Relaxed structures from a DFT study of an O vacancy near the interface of amorphous La2O3 on amorphous HfO2

They can include metastable forms and reference structures, such as a clean host or a free molecule. Learned potentials proposed many of the starting structures, and made any amorphous part.

A periodic cell (Hf40La36O133, charge -1, net moment 1 μB), relaxed in HSE06:
209
Lattice="11 0 0 0 11 0 0 0 24.8596" pbc="T T T"
La 1.949 9.234 0.133
La 1.288 4.828 0.254
O 4.443 6.156 0.257
Hf 9.614 7.176 0.346
O 8.279 2.286 0.362
O 0.748 10.955 0.823
O 0.429 7.651 0.913
La 7.698 10.604 1.033
La 4.431 1.893 1.084
O 0.409 3.021 1.434
La 7.541 4.454 1.386
O 8.659 8.482 1.44
O 5.796 8.556 1.577
O 9.484 5.632 1.659
O 2.79 8.614 2.1
O 6.061 0.61 2.376
O 1.706 5.569 2.41
O 4.205 3.608 2.482
La 4.072 5.848 2.726
La 0.69 0.746 2.943
O 9.255 0.345 3.008
O 6.421 5.654 3.003
O 3.201 0.8 3.05
La 4.505 9.743 3.204
La 10.954 4.273 3.433
La 7.628 7.613 3.442
La 0.837 7.784 3.409
La 7.566 1.486 4.013
O 0.947 9.986 4.404
La 3.511 2.615 4.528
O 9.661 8.023 4.453
O 6.327 9.105 4.524
O 0.994 2.527 4.557
O 3.924 4.967 4.987
O 0.509 5.849 4.969
O 3.551 8.226 5.042
O 5.775 2.383 5.349
La 9.837 10.01 5.72
La 6.114 4.697 5.867
O 7.325 6.646 5.92
O 8.243 0.683 6.014
La 2.505 10.093 6.221
La 2.437 6.311 6.404
La 9.684 6.603 6.465
O 0.733 8.052 6.548
La 5.545 8.22 6.567
O 2.859 1.855 6.772
La 0.661 2.357 6.99
O 5.009 10.436 7.114
O 0.497 10.916 7.193
La 6.557 1.232 7.436
O 1.655 4.452 7.75
O 4.429 5.763 7.713
O 9.16 8.751 7.669
O 6.277 3.55 7.96
O 3.159 8.513 7.957
La 3.82 3.399 8.391
O 9.679 5.785 8.689
La 0.573 8.851 8.654
O 5.871 8.113 9.09
O 0.57 2.227 9.361
La 4.391 10.012 9.368
La 7.867 4.63 9.536
O 7.159 0.051 9.552
O 4.405 1.376 9.612
La 7.991 8.933 9.702
La 3.969 6.696 9.821
La 0.554 4.829 9.936
O 1.672 7.068 10.015
O 2.099 10.278 10.023
La 9.668 1.057 10.19
O 2.857 3.976 10.428
O 10.164 9.685 10.384
O 9.495 3.565 10.708
La 2.103 1.347 10.851
O 5.968 4.029 11.103
La 6.095 1.731 11.295
O 3.932 8.572 11.525
O 7.849 5.993 11.668
La 1.383 8.801 11.778
O 8.342 1.214 12.113
O 4.48 5.909 12.233
O 0.076 1.321 12.257
O 3.873 1.674 12.416
O 10.824 7.134 12.397
O 7.668 9.543 12.357
O 0.971 4.671 12.467
La 3.188 3.971 12.75
Hf 6.408 5.143 12.746
La 9.688 3.241 12.955
La 8.697 7.675 13.1
O 2.065 10.739 13.19
Hf 4.292 7.686 13.273
O 7.248 3.346 13.367
O 6.048 0.78 13.61
O 2.291 7.454 13.552
Hf 8.062 10.997 13.623
O 6.268 7.184 13.655
Hf 0.774 6.17 13.837
Hf 3.897 0.381 14.025
Hf 0.426 0.548 14.148
O 9.887 9.874 14.129
O 5.232 4.399 14.445
O 4.414 9.427 14.385
O 9.582 1.469 14.563
O 1.312 2.27 14.641
O 10.622 4.586 14.75
O 7.948 5.87 14.844
Hf 6.313 2.493 14.947
O 2.411 5.022 14.89
O 10.344 7.259 15.048
O 4.216 2.004 15.093
O 4.479 7.054 15.445
O 7.665 8.965 15.443
O 7.486 0.781 15.678
Hf 6.569 7.122 15.729
O 2.709 10.86 15.878
Hf 1.151 3.706 15.98
O 8.081 3.314 16.063
Hf 4.15 4.891 16.108
Hf 9.734 8.95 16.075
O 10.99 0.004 16.203
Hf 9.432 5.491 16.162
Hf 3.954 9.088 16.378
O 5.111 10.992 16.444
Hf 9.285 1.446 16.681
O 5.476 3.051 16.86
O 2.936 3.434 16.875
O 0.434 5.671 16.893
Hf 6.832 10.254 17.02
O 8.73 7.226 17.07
Hf 3.788 1.529 17.168
O 10.698 2.905 17.162
O 5.954 5.59 17.192
O 2.237 8.378 17.178
O 5.756 8.449 17.19
O 8.826 10.442 17.433
O 3.371 6.051 17.62
Hf 1.463 10.349 17.56
O 10.862 8.96 17.753
Hf 7.134 3.679 17.857
O 1.866 1.383 18.022
O 8.771 4.91 18.04
O 7.912 1.834 18.208
O 3.501 10.325 18.245
Hf 1.454 6.61 18.304
O 1.435 4.52 18.998
Hf 4.847 6.263 18.965
O 6.251 10.308 18.968
O 10.124 1.059 19.105
O 4.641 1.686 19.119
Hf 0.587 2.636 19.158
Hf 8.907 6.545 19.189
O 8.487 8.522 19.244
Hf 9.864 10.023 19.341
O 6.859 6.53 19.635
O 10.873 6.976 19.633
O 0.943 10.327 19.574
O 4.46 4.564 19.822
O 7.043 3.435 19.855
Hf 4.48 10.791 19.937
O 2.74 6.644 20.074
O 4.793 7.954 20.078
Hf 6.695 8.635 20.159
O 9.963 3.308 20.3
Hf 8.451 1.871 20.352
O 1.748 2.621 20.811
Hf 5.269 2.849 20.775
Hf 2.434 4.686 20.819
O 8.498 10.777 20.794
O 3.165 9.651 21.139
O 9.077 5.893 21.266
O 10.354 9.141 21.254
O 5.755 9.975 21.398
O 0.65 5.249 21.489
Hf 1.24 9.959 21.483
O 4.143 1.069 21.631
O 6.72 1.691 21.625
Hf 3.617 7.658 21.85
O 7.572 7.972 21.809
Hf 10.81 7.061 21.947
O 3.738 3.512 22.009
Hf 10.13 4.068 22.252
O 6.127 4.252 22.265
O 9.098 2.224 22.394
O 1.545 8.136 22.433
Hf 7.355 5.962 22.465
O 2.987 5.85 22.587
Hf 8.551 9.615 22.578
O 1.103 0.464 22.672
O 5.377 6.697 22.654
Hf 2.491 2.028 22.814
Hf 5.028 10.729 23.125
O 0.669 3.141 23.294
O 8.406 4.425 23.376
O 9.683 8.127 23.37
Hf 7.274 2.59 23.479
Hf 4.528 4.772 23.583
O 10.609 5.814 23.645
O 4.12 8.834 23.637
O 6.711 9.462 23.845
O 9.075 10.794 23.996
O 3.39 0.578 24.087
O 6.083 1.007 24.207
O 3.121 3.396 24.376
O 7.396 6.608 24.422
La 10.482 1.529 24.578
Hf 5.698 7.782 24.635
O 5.891 3.662 24.72

A periodic cell (Hf40La36O133), relaxed in HSE06:
209
Lattice="11 0 0 0 11 0 0 0 24.8596" pbc="T T T"
La 1.939 9.232 0.125
La 1.28 4.836 0.252
O 4.445 6.155 0.269
Hf 9.618 7.179 0.34
O 8.275 2.254 0.386
O 0.693 10.921 0.842
O 0.452 7.611 0.896
La 7.607 10.558 0.937
La 4.457 1.898 1.081
O 0.411 3.008 1.447
La 7.548 4.442 1.418
O 8.698 8.517 1.44
O 5.831 8.603 1.542
O 9.475 5.642 1.661
O 2.818 8.615 2.083
O 6.106 0.589 2.38
O 1.738 5.556 2.419
O 4.287 3.605 2.504
La 4.102 5.841 2.747
La 0.79 0.741 2.956
O 3.268 0.797 3.036
O 6.448 5.686 3.01
La 4.536 9.729 3.199
O 9.473 0.292 3.448
La 7.682 7.623 3.433
La 0.877 7.761 3.39
La 0.008 4.244 3.453
La 7.633 1.429 4.044
O 1.068 9.944 4.38
La 3.592 2.605 4.536
O 9.711 8.018 4.459
O 6.347 9.072 4.537
O 1.111 2.538 4.582
O 4.017 4.942 5.018
O 0.557 5.814 5
O 3.595 8.139 5.047
O 5.836 2.348 5.364
La 9.891 10.072 5.644
La 6.222 4.655 5.84
O 7.378 6.621 5.96
O 8.225 0.671 6.102
La 2.537 9.986 6.206
La 2.492 6.266 6.408
La 9.738 6.634 6.452
O 0.816 8.047 6.536
La 5.585 8.158 6.579
O 2.992 1.927 6.836
La 0.797 2.339 6.995
O 4.969 10.365 7.114
O 0.569 10.924 7.162
La 6.457 1.165 7.397
O 9.223 8.74 7.696
O 1.733 4.461 7.805
O 4.534 5.724 7.768
O 6.476 3.494 8.006
O 3.186 8.422 8.007
La 3.918 3.431 8.456
La 0.587 8.837 8.64
O 9.715 5.763 8.676
O 5.917 8.149 9.123
O 0.536 2.257 9.357
La 4.343 9.982 9.393
O 7.433 0.26 9.497
La 7.8 4.808 9.547
O 4.507 1.336 9.608
La 8.026 9.01 9.665
La 3.947 6.704 9.838
La 0.56 4.814 9.912
O 1.652 7.042 10.026
O 2.083 10.29 10.001
La 9.694 1.021 10.227
O 10.194 9.656 10.419
O 2.835 3.891 10.46
O 9.233 3.426 10.585
La 2.103 1.366 10.853
O 5.923 4.08 11.076
La 6.126 1.79 11.33
O 3.895 8.57 11.521
O 7.831 5.993 11.679
La 1.335 8.812 11.784
O 8.342 1.212 12.148
O 0.068 1.352 12.241
O 4.424 5.905 12.25
O 7.648 9.567 12.326
O 3.874 1.677 12.402
O 0.908 4.661 12.441
O 10.781 7.137 12.383
La 3.139 3.951 12.788
Hf 6.359 5.166 12.759
La 9.626 3.245 12.921
La 8.663 7.694 13.091
O 2.041 10.764 13.171
O 7.194 3.347 13.334
Hf 4.243 7.689 13.282
O 6.03 0.788 13.611
O 6.228 7.194 13.64
O 2.24 7.465 13.551
Hf 8.043 10.989 13.641
Hf 0.726 6.169 13.822
Hf 3.88 0.388 14.021
O 9.867 9.887 14.13
Hf 0.416 0.577 14.159
O 5.205 4.409 14.443
O 4.383 9.433 14.377
O 9.577 1.505 14.556
O 1.316 2.294 14.623
O 10.58 4.578 14.732
O 7.907 5.872 14.819
Hf 6.286 2.498 14.949
O 2.374 5.039 14.883
O 10.305 7.255 15.031
O 4.192 2.02 15.08
O 4.449 7.062 15.44
O 7.637 8.983 15.415
O 7.475 0.797 15.673
Hf 6.543 7.132 15.723
O 2.681 10.871 15.864
Hf 1.12 3.721 15.977
O 8.051 3.337 16.052
Hf 4.123 4.904 16.109
Hf 9.389 5.483 16.144
Hf 9.704 8.943 16.069
O 10.972 0.032 16.2
O 5.089 0.01 16.424
Hf 3.928 9.099 16.374
Hf 9.272 1.454 16.686
O 5.45 3.057 16.857
O 2.908 3.444 16.865
O 0.396 5.676 16.882
O 8.681 7.228 17.044
Hf 6.807 10.268 17.011
Hf 3.767 1.542 17.164
O 10.677 2.917 17.159
O 5.927 5.599 17.183
O 2.216 8.386 17.176
O 5.735 8.464 17.175
O 8.803 10.443 17.419
O 3.347 6.058 17.618
Hf 1.442 10.358 17.552
O 10.838 8.965 17.736
Hf 7.108 3.686 17.857
O 1.85 1.391 18.018
O 8.747 4.915 18.033
O 7.889 1.842 18.2
O 3.484 10.338 18.23
Hf 1.428 6.606 18.298
O 1.418 4.524 18.994
Hf 4.824 6.266 18.964
O 6.232 10.313 18.957
O 10.103 1.066 19.078
O 4.625 1.694 19.116
Hf 0.573 2.641 19.155
Hf 8.885 6.545 19.186
O 8.47 8.523 19.232
Hf 9.845 10.028 19.325
O 6.838 6.534 19.621
O 10.853 6.978 19.627
O 0.921 10.333 19.564
O 4.445 4.565 19.822
O 7.028 3.439 19.855
Hf 4.462 10.798 19.927
O 2.723 6.645 20.073
O 4.774 7.957 20.074
Hf 6.676 8.637 20.148
Hf 8.437 1.878 20.347
O 9.949 3.307 20.3
O 1.734 2.626 20.811
Hf 5.259 2.853 20.779
Hf 2.422 4.687 20.818
O 8.485 10.785 20.777
O 3.15 9.659 21.133
O 10.338 9.145 21.242
O 9.061 5.89 21.262
O 5.739 9.981 21.385
O 0.638 5.249 21.486
Hf 1.225 9.964 21.474
O 4.13 1.072 21.629
O 6.712 1.7 21.633
Hf 3.599 7.659 21.842
O 7.56 7.973 21.797
Hf 10.798 7.06 21.938
O 3.727 3.514 22.014
Hf 10.122 4.066 22.254
O 6.119 4.255 22.268
O 9.093 2.224 22.397
O 1.531 8.14 22.422
Hf 7.348 5.962 22.47
Hf 8.554 9.611 22.548
O 2.979 5.851 22.59
O 1.095 0.461 22.676
O 5.368 6.7 22.657
Hf 2.481 2.033 22.818
Hf 5.003 10.73 23.109
O 0.664 3.142 23.302
O 8.399 4.42 23.385
O 9.679 8.131 23.364
Hf 7.277 2.588 23.485
Hf 4.523 4.77 23.587
O 10.596 5.813 23.64
O 4.104 8.836 23.627
O 6.694 9.46 23.824
O 9.051 10.799 23.971
O 3.378 0.584 24.091
O 6.072 0.995 24.207
O 3.121 3.4 24.389
O 7.393 6.622 24.423
La 10.48 1.514 24.572
Hf 5.677 7.769 24.62
O 5.9 3.663 24.725

A periodic cell (Hf80La72O268), relaxed in HSE06:
420
Lattice="11 11 0 -11 11 0 0 0 24.8596" pbc="T T T"
La -9.023 9.174 0.111
La 1.977 9.174 0.111
La 1.194 4.682 0.295
O 4.434 6.159 0.303
La 1.194 15.682 0.295
O 4.434 17.159 0.303
Hf -1.328 7.125 0.352
O -2.711 13.18 0.367
O 8.289 13.18 0.367
Hf -1.328 18.125 0.352
O 0.582 7.394 0.875
La -3.41 10.537 0.901
La 7.59 10.537 0.901
O -10.267 10.848 0.879
O 0.733 10.848 0.879
O 0.582 18.394 0.875
La -6.602 12.936 1.1
La 4.398 12.936 1.1
O 0.324 3.019 1.495
La -3.395 4.358 1.47
O -2.153 8.519 1.452
O 0.324 14.019 1.495
La -3.395 15.357 1.47
O -2.153 19.519 1.452
O -5.091 8.588 1.571
O 5.909 8.588 1.571
O -1.48 5.622 1.709
O -1.48 16.622 1.709
O -8.106 8.567 2.063
O 2.894 8.567 2.063
O -4.963 11.597 2.272
O 6.037 11.597 2.272
O -7.197 14.765 2.388
O 3.804 14.765 2.388
La 4.04 5.963 2.837
La 4.04 16.963 2.837
La -10.206 11.784 2.978
La 0.794 11.784 2.978
O -4.609 5.717 3.051
O -7.719 11.821 3.14
O 3.281 11.821 3.14
O -4.609 16.717 3.051
La -6.425 9.772 3.222
La 4.575 9.772 3.222
La 0.815 7.953 3.332
La 0.815 18.953 3.332
La -3.288 7.704 3.422
La -3.288 18.704 3.422
O -2.833 3.488 3.543
O -1.465 11.194 3.451
O 9.535 11.194 3.451
O -2.833 14.488 3.543
La -0.355 4.261 3.677
O 1.597 5.858 3.711
La -0.355 15.261 3.677
O 1.597 16.858 3.711
La -3.402 12.256 4.003
La 7.598 12.256 4.003
O 1.024 2.582 4.525
O -1.25 7.857 4.464
O -4.407 9.37 4.506
O 6.593 9.37 4.506
O -9.883 10.003 4.468
O 1.117 10.003 4.468
O 1.024 13.582 4.525
La -7.496 13.747 4.541
La 3.504 13.747 4.541
O -1.25 18.857 4.464
O 4.286 4.948 5.024
O -7.13 8.229 5.018
O 3.87 8.229 5.018
O 4.286 15.948 5.024
La -4.402 4.536 5.242
La -4.402 15.536 5.242
O -5.191 13.283 5.268
O 5.808 13.283 5.268
La -1.105 10.073 5.677
La 9.895 10.073 5.677
O -3.666 6.658 5.81
O -3.666 17.658 5.81
O -0.908 4.375 5.853
O -0.908 15.376 5.853
La -8.332 10.44 6.222
La 2.668 10.44 6.222
O -2.557 11.861 6.176
O 8.443 11.861 6.176
La 2.627 6.391 6.338
La 2.627 17.391 6.338
O 0.694 7.615 6.531
La -5.306 8.25 6.531
La 5.694 8.25 6.531
O 0.694 18.615 6.531
La -1.382 6.555 6.617
La -1.382 17.555 6.617
O -8.133 12.932 6.738
O 2.867 12.932 6.738
La 0.552 2.635 6.896
La 0.552 13.635 6.896
O -5.921 10.465 7.124
O 5.08 10.466 7.124
O -10.404 10.851 7.159
O 0.596 10.851 7.159
La -4.431 12.238 7.403
La 6.569 12.238 7.403
O 1.709 4.533 7.648
O 1.709 15.533 7.648
O -1.854 8.812 7.656
O -1.854 19.812 7.656
O -7.947 8.722 7.839
O 3.053 8.722 7.839
O 4.318 5.843 7.9
O 4.318 16.843 7.9
O -4.538 14.518 8.003
O 6.462 14.518 8.003
La -7.078 14.505 8.282
La 3.922 14.506 8.282
La 0.65 8.851 8.531
La 0.65 19.851 8.531
O -1.378 5.94 8.903
O -1.378 16.94 8.903
O -5.083 8.162 9.09
O 5.917 8.162 9.09
O 0.496 2.375 9.307
O 0.496 13.375 9.307
La -6.649 9.98 9.364
La 4.351 9.98 9.364
O -3.565 11.274 9.511
O 7.435 11.274 9.511
La -3.277 4.804 9.581
O -6.548 12.368 9.579
O 4.452 12.368 9.579
La -3.277 15.804 9.581
La -2.945 8.997 9.664
La 8.055 8.997 9.664
La 0.576 4.923 9.889
La 0.576 15.923 9.889
La 3.964 6.653 9.967
O 1.695 7.097 10.007
O -8.907 10.328 10.018
O 2.093 10.328 10.018
La 3.964 17.653 9.967
O 1.695 18.097 10.007
La -1.29 12.018 10.197
La 9.71 12.018 10.197
O 2.883 4.055 10.362
O -0.756 9.645 10.369
O 2.883 15.055 10.362
O -0.756 20.645 10.369
O -1.874 3.368 10.561
O -1.874 14.368 10.561
La -8.868 12.443 10.692
La 2.132 12.443 10.692
O -5.114 15.093 11.133
O 5.886 15.093 11.133
La -4.889 12.794 11.301
La 6.111 12.794 11.301
O -7.081 8.593 11.556
O 3.919 8.593 11.556
O -3.145 5.926 11.764
La 1.317 8.851 11.755
O -3.145 16.926 11.764
La 1.317 19.851 11.755
O -2.661 12.189 12.13
O 8.339 12.189 12.13
O 0.081 1.362 12.203
O 0.081 12.362 12.203
O 4.421 5.912 12.32
O -3.353 9.537 12.317
O 7.647 9.537 12.317
O 4.421 16.912 12.32
O 0.914 4.67 12.397
O -0.221 7.138 12.369
O -7.174 12.679 12.376
O 3.826 12.679 12.376
O 0.914 15.67 12.397
O -0.221 18.139 12.369
La 3.136 3.955 12.743
La 3.136 14.955 12.743
Hf -4.644 5.149 12.825
Hf -4.644 16.149 12.825
La -1.406 3.248 12.876
La -1.406 14.248 12.876
La -2.34 7.673 13.103
La -2.34 18.673 13.103
O -8.982 10.715 13.223
O 2.018 10.715 13.223
Hf -6.766 7.713 13.318
Hf 4.234 7.713 13.318
O -3.811 14.316 13.355
O 7.189 14.316 13.355
O 2.232 7.472 13.548
O 2.232 18.472 13.548
Hf -2.976 10.976 13.614
Hf 8.024 10.976 13.614
O -4.991 11.775 13.586
O 6.009 11.775 13.586
O -4.774 7.192 13.674
O 6.226 7.192 13.674
Hf 0.728 6.174 13.798
Hf 0.728 17.174 13.798
Hf -7.154 11.382 13.994
Hf 3.846 11.382 13.994
Hf 0.388 0.581 14.113
O -1.153 9.888 14.119
O 9.847 9.888 14.119
Hf 0.388 11.581 14.113
O -6.605 9.449 14.417
O 4.395 9.449 14.417
O -1.435 1.519 14.536
O -1.435 12.519 14.536
O -5.801 15.372 14.471
O 5.199 15.372 14.471
O 1.325 2.268 14.613
O 1.325 13.268 14.613
O -0.42 4.574 14.714
O -0.42 15.574 14.714
O 2.375 5.021 14.865
O -3.105 5.847 14.851
O 2.375 16.021 14.865
O -3.105 16.847 14.851
O -0.69 7.249 15.03
Hf -4.724 13.458 14.957
Hf 6.276 13.458 14.957
O -0.69 18.249 15.03
O -6.807 12.979 15.087
O 4.193 12.979 15.087
O -3.352 8.953 15.448
O 7.648 8.953 15.448
O -6.555 7.059 15.468
O 4.445 7.059 15.468
Hf -4.46 7.119 15.746
Hf 6.54 7.119 15.746
O -3.524 11.756 15.659
O 7.476 11.756 15.659
Hf 1.114 3.701 15.949
O -8.284 10.872 15.914
O 2.716 10.872 15.914
Hf 1.114 14.701 15.949
O -2.956 3.291 16.061
Hf 4.107 4.89 16.112
Hf -1.594 5.483 16.149
Hf -1.282 8.949 16.064
O -2.956 14.291 16.061
Hf 4.107 15.89 16.112
Hf -1.594 16.483 16.149
Hf -1.282 19.949 16.064
O -0.024 11.008 16.178
O 10.976 11.009 16.178
Hf -7.059 9.105 16.411
Hf 3.941 9.105 16.411
O -5.884 11.009 16.504
O 5.116 11.009 16.504
Hf -1.733 12.446 16.654
Hf 9.267 12.446 16.654
O 2.895 3.426 16.857
O 0.407 5.656 16.89
O -5.556 14.027 16.873
O 5.445 14.027 16.873
O 2.895 14.426 16.857
O 0.407 16.656 16.89
Hf -4.173 10.245 17.036
Hf 6.827 10.245 17.036
O -2.283 7.214 17.069
O -2.283 18.214 17.069
O -0.312 2.886 17.159
O -5.078 5.575 17.194
O -5.254 8.444 17.211
O 2.222 8.375 17.186
O 5.746 8.444 17.211
Hf -7.233 12.525 17.173
Hf 3.767 12.525 17.173
O -0.312 13.886 17.159
O -5.078 16.575 17.194
O 2.222 19.375 17.186
O -2.177 10.444 17.432
O 8.823 10.444 17.432
O 3.344 6.036 17.636
Hf -9.557 10.347 17.556
Hf 1.443 10.347 17.556
O 3.344 17.036 17.636
O -0.157 8.954 17.742
O -0.157 19.954 17.742
Hf -3.889 14.659 17.858
Hf 7.111 14.659 17.858
O -2.253 4.895 18.028
O -2.252 15.895 18.028
O -9.149 12.371 18.052
O 1.851 12.371 18.052
O -3.089 12.821 18.208
O 7.911 12.821 18.208
Hf 1.434 6.591 18.306
O -7.519 10.306 18.271
O 3.481 10.306 18.271
Hf 1.434 17.591 18.306
O 1.425 4.509 19.012
Hf -6.164 6.248 18.967
Hf 4.836 6.248 18.967
O -4.754 10.298 18.988
O 6.246 10.298 18.988
O 1.425 15.509 19.012
O -0.88 1.044 19.146
O -0.88 12.044 19.146
O -6.378 12.681 19.144
O 4.622 12.681 19.144
Hf 0.573 2.628 19.164
Hf -2.113 6.523 19.189
O -2.523 8.504 19.247
O 8.477 8.504 19.247
Hf 0.573 13.627 19.164
Hf -2.113 17.523 19.189
Hf -1.146 10.007 19.336
Hf 9.854 10.007 19.336
O -4.152 6.518 19.624
O -0.143 6.949 19.65
O -10.069 10.293 19.576
O 0.931 10.293 19.576
O -4.152 17.518 19.624
O -0.143 17.949 19.65
O 4.455 4.556 19.839
O 4.455 15.555 19.839
Hf -6.529 10.785 19.943
Hf 4.471 10.785 19.943
O -3.969 14.419 19.862
O 7.031 14.419 19.862
O 2.718 6.636 20.089
O -6.213 7.926 20.098
O 4.787 7.926 20.098
O 2.718 17.636 20.089
Hf -4.316 8.62 20.163
Hf 6.684 8.62 20.163
O -1.059 3.298 20.312
O -1.059 14.298 20.312
Hf -2.556 12.853 20.353
Hf 8.444 12.853 20.353
O 1.72 2.613 20.843
Hf 2.435 4.673 20.827
O -2.516 10.747 20.799
O 8.484 10.748 20.799
O 1.72 13.613 20.843
Hf -5.733 13.84 20.79
Hf 5.267 13.84 20.79
Hf 2.435 15.673 20.827
O -7.839 9.642 21.162
O 3.161 9.642 21.162
O -1.931 5.861 21.293
O -0.653 9.111 21.257
O -1.931 16.86 21.293
O -0.653 20.111 21.257
O -5.262 9.954 21.408
O 5.738 9.954 21.408
O 0.649 5.206 21.513
Hf -9.767 9.938 21.483
Hf 1.233 9.938 21.483
O 0.649 16.206 21.513
O -4.286 12.684 21.642
O 6.714 12.684 21.642
O -6.873 12.053 21.656
O 4.127 12.053 21.656
O -3.432 7.941 21.814
O 7.568 7.941 21.814
Hf -0.179 7.016 21.941
Hf -7.386 7.641 21.853
Hf 3.614 7.641 21.853
Hf -0.179 18.017 21.941
O -7.265 14.497 22.028
O 3.735 14.497 22.028
Hf -0.888 4.033 22.27
Hf -0.888 15.033 22.27
O -4.879 15.236 22.313
O 6.121 15.236 22.313
O -1.905 2.191 22.413
O 1.543 8.116 22.434
O -1.905 13.191 22.413
O 1.543 19.116 22.434
Hf -3.639 5.941 22.511
Hf -2.419 9.561 22.544
Hf 8.581 9.561 22.544
Hf -3.639 16.941 22.511
O 3 5.836 22.589
O 3 16.836 22.589
O -5.615 6.68 22.701
O 5.385 6.68 22.701
O -9.9 11.437 22.69
O 1.1 11.437 22.69
Hf -8.511 13.01 22.817
Hf 2.489 13.01 22.817
Hf -5.998 10.71 23.126
Hf 5.002 10.71 23.126
O 0.644 3.12 23.37
O -2.599 4.39 23.419
O -1.286 8.075 23.378
O 0.644 14.12 23.37
O -2.599 15.39 23.419
O -1.286 19.075 23.378
Hf -3.734 13.566 23.496
Hf 7.266 13.566 23.496
Hf 4.514 4.764 23.623
Hf 4.514 15.764 23.623
O -0.385 5.741 23.667
O -6.887 8.818 23.655
O 4.113 8.818 23.655
O -0.385 16.741 23.667
O -4.302 9.435 23.837
O 6.698 9.435 23.837
O -1.92 10.732 23.978
O 9.08 10.732 23.978
O -7.62 11.584 24.129
O 3.38 11.584 24.129
O -4.933 11.98 24.204
O 6.067 11.98 24.204
O 3.078 3.39 24.379
O 3.078 14.39 24.379
O -3.575 6.619 24.455
O -3.575 17.619 24.455
La -0.518 1.429 24.577
La -0.518 12.429 24.577
Hf -5.31 7.742 24.653
Hf 5.69 7.742 24.653
O -5.132 14.626 24.777
O 5.868 14.626 24.777
